Relaxed crystal structures

Sr2RuO5 (Pnma), relaxed in r2SCAN:
{"group": "Pnma", "cell": {"a": 7.059, "b": 5.542, "c": 10.857}, "sites": [["Sr", "4c", 0.0351, 0.25, 0.2062], ["Sr", "4c", 0.3134, 0.25, 0.9166], ["Ru", "4c", 0.309, 0.25, 0.5638], ["O", "4a", 0, 0, 0], ["O", "4c", 0.2266, 0.25, 0.3971], ["O", "4c", 0.4657, 0.25, 0.6987], ["O", "8d", 0.1504, 0.0057, 0.6144]]}

SrNiO3 (P63/mmc), relaxed in r2SCAN:
{"group": "P6_3/mmc", "cell": {"a": 5.378, "c": 4.735}, "sites": [["Sr", "2d", "1/3", "2/3", 0.75], ["Ni", "2a", 0, 0, 0], ["O", "6h", 0.1539, 0.3078, 0.25]]}

SrNiO3 (Pnma), relaxed in r2SCAN:
{"group": "Pnma", "cell": {"a": 4.83, "b": 5.402, "c": 9.224}, "sites": [["Sr", "4c", 0.2475, 0.25, 0.0842], ["Ni", "4c", 0.095, 0.25, 0.7498], ["O", "4c", 0.3487, 0.25, 0.5961], ["O", "8d", 0.1524, 0.5226, 0.327]]}

SrPtO3 (Pnma), relaxed in r2SCAN:
{"group": "Pnma", "cell": {"a": 5.58, "b": 5.511, "c": 9.076}, "sites": [["Sr", "4c", 0.2542, 0.25, 0.0856], ["Pt", "4c", 0.1381, 0.25, 0.7492], ["O", "4c", 0.392, 0.25, 0.587], ["O", "8d", 0.1098, 0.5178, 0.3307]]}

BaSrPt2O6 (P21/m), relaxed in r2SCAN:
{"group": "P2_1/m", "cell": {"a": 5.584, "b": 5.623, "c": 9.38, "beta": 89}, "sites": [["Ba", "2e", 0.248, 0.25, 0.0867], ["Sr", "2e", 0.7581, 0.25, 0.4166], ["Pt", "2e", 0.1319, 0.25, 0.7399], ["Pt", "2e", 0.6315, 0.25, 0.7412], ["O", "2e", 0.3898, 0.25, 0.5832], ["O", "2e", 0.88, 0.25, 0.899], ["O", "4f", 0.1135, 0.5233, 0.3387], ["O", "4f", 0.6199, 0.5208, 0.1821]]}

SrPbPt2O6 (P21/m), relaxed in r2SCAN:
{"group": "P2_1/m", "cell": {"a": 5.589, "b": 5.55, "c": 9.133, "beta": 89.7}, "sites": [["Pb", "2e", 0.2599, 0.25, 0.0774], ["Sr", "2e", 0.7553, 0.25, 0.4121], ["Pt", "2e", 0.1369, 0.25, 0.7458], ["Pt", "2e", 0.638, 0.25, 0.7477], ["O", "2e", 0.3927, 0.25, 0.5858], ["O", "2e", 0.8906, 0.25, 0.9092], ["O", "4f", 0.1094, 0.5226, 0.3356], ["O", "4f", 0.6102, 0.5199, 0.1706]]}

KSrPtRuO6 (P21/m), relaxed in r2SCAN:
{"group": "P2_1/m", "cell": {"a": 5.328, "b": 5.718, "c": 9.705, "beta": 88.97}, "sites": [["K", "2e", 0.2507, 0.25, 0.0721], ["Sr", "2e", 0.7574, 0.25, 0.4079], ["Pt", "2e", 0.1269, 0.25, 0.7319], ["Ru", "2e", 0.6268, 0.25, 0.7377], ["O", "2e", 0.3943, 0.25, 0.5791], ["O", "2e", 0.8663, 0.25, 0.8851], ["O", "4f", 0.1255, 0.5264, 0.3467], ["O", "4f", 0.6169, 0.5224, 0.193]]}

KSrPtIrO6 (P21/m), relaxed in r2SCAN:
{"group": "P2_1/m", "cell": {"a": 5.498, "b": 5.677, "c": 9.588, "beta": 89.11}, "sites": [["K", "2e", 0.2561, 0.25, 0.0722], ["Sr", "2e", 0.757, 0.25, 0.4091], ["Pt", "2e", 0.1362, 0.25, 0.7324], ["Ir", "2e", 0.6365, 0.25, 0.7343], ["O", "2e", 0.396, 0.25, 0.5791], ["O", "2e", 0.8799, 0.25, 0.8827], ["O", "4f", 0.1131, 0.5272, 0.3445], ["O", "4f", 0.6097, 0.5248, 0.1953]]}

BaSrPt2O6 (P31m), relaxed in r2SCAN:
{"group": "P31m", "cell": {"a": 9.59, "c": 5.583}, "sites": [["Ba", "3c", 0.3355, 0, 0.75], ["Sr", "3c", 0.6684, 0, 0.2619], ["Pt", "1a", 0, 0, 0.1374], ["Pt", "1a", 0, 0, 0.6385], ["Pt", "2b", "1/3", "2/3", 0.8724], ["Pt", "2b", "1/3", "2/3", 0.3723], ["O", "3c", 0.1538, 0, 0.3875], ["O", "3c", 0.8447, 0, 0.8926], ["O", "6d", 0.4873, 0.6679, 0.1227], ["O", "6d", 0.1792, 0.6679, 0.6178]]}

BaSrPt2O6 (Pmmn), relaxed in r2SCAN:
{"group": "Pmmn", "origin": 2, "cell": {"a": 3.239, "b": 7.656, "c": 10.553}, "sites": [["Ba", "2a", 0.25, 0.25, 0.9977], ["Sr", "2b", 0.25, 0.75, 0.5011], ["Pt", "4e", 0.25, -0.0003, 0.7405], ["O", "2a", 0.25, 0.25, 0.6725], ["O", "2b", 0.25, 0.75, 0.8078], ["O", "4e", 0.25, 0.5419, 0.1425], ["O", "4e", 0.25, 0.4579, 0.3769]]}

BaSrPt2O6 (P21/c), relaxed in r2SCAN:
{"group": "P2_1/c", "cell": {"a": 9.63, "b": 5.586, "c": 10.965, "beta": 90.51}, "sites": [["Ba", "4e", 0.0831, 0.2481, 0.129], ["Sr", "4e", 0.4171, 0.7431, 0.128], ["Pt", "4e", 0.7407, 0.1322, 0.1176], ["Pt", "4e", 0.7404, 0.6323, 0.1173], ["O", "4e", 0.5882, 0.3846, 0.1134], ["O", "4e", 0.8947, 0.8837, 0.1212], ["O", "4e", 0.6607, 0.8854, 0.2319], ["O", "4e", 0.6651, 0.8861, -0.0006], ["O", "4e", 0.8134, 0.3833, 0.237], ["O", "4e", 0.8189, 0.3829, 0.0019]]}
